Relaxed structures: P-3m1 Ge2Sb2Te5(0001) on P-3m1 CaMg2N2(0001)

3 cells of Ge2Sb2Te5(0001) on 4 of CaMg2N2(0001), with [01-10] along [11-20]; the film is strained by −4.1% and −4.1% in the plane and +4.2% along its normal. The learned potential PET-MAD placed the film on the substrate, for up to three pairs of terminations. DFT then relaxed up to 6 Å on each side of the interface, with the rest of the substrate held and the rest of the film rigid, and the same atoms of each slab alone.

The strained slab of P-3m1 Ge2Sb2Te5(0001) alone (12 Ge, 12 Sb and 30 Te atoms), relaxed in r2SCAN+rVV10:
54
Lattice="7.0463 0 0 -3.5231 6.1023 0 0 0 46.08" pbc="T T F"
Te 0.036 1.019 6.629
Te 3.559 3.053 6.629
Te 0.036 5.087 6.629
Sb 4.734 1.018 8.401
Sb 1.211 3.052 8.401
Sb -2.312 5.086 8.401
Te 2.385 1.018 10.501
Te -1.139 3.052 10.501
Te 2.385 5.086 10.501
Ge 0.034 1.016 12.222
Ge 3.558 3.05 12.222
Ge 0.035 5.084 12.222
Te 4.731 1.017 14.009
Te 1.208 3.051 14.009
Te -2.315 5.085 14.009
Ge 2.381 1.016 15.794
Ge -1.143 3.05 15.794
Ge 2.381 5.084 15.794
Te 0.032 1.016 17.521
Te 3.555 3.05 17.521
Te 0.032 5.084 17.521
Sb 4.73 1.016 19.635
Sb 1.207 3.05 19.635
Sb -2.317 5.084 19.635
Te 2.38 1.015 21.416
Te -1.143 3.049 21.416
Te 2.38 5.083 21.416
Te 0.038 1.018 24.656
Te 3.561 3.052 24.656
Te 0.038 5.086 24.656
Sb 4.735 1.02 26.439
Sb 1.212 3.054 26.439
Sb -2.311 5.088 26.439
Te 2.384 1.017 28.558
Te -1.139 3.051 28.558
Te 2.385 5.085 28.558
Ge 0.034 1.016 30.282
Ge 3.558 3.05 30.282
Ge 0.035 5.084 30.282
Te 4.731 1.017 32.069
Te 1.208 3.051 32.069
Te -2.315 5.085 32.069
Ge 2.381 1.016 33.853
Ge -1.143 3.05 33.853
Ge 2.381 5.084 33.853
Te 0.033 1.018 35.574
Te 3.556 3.052 35.574
Te 0.033 5.086 35.574
Sb 4.736 1.02 37.682
Sb 1.212 3.054 37.682
Sb -2.311 5.088 37.682
Te 2.384 1.017 39.468
Te -1.139 3.051 39.468
Te 2.384 5.085 39.468
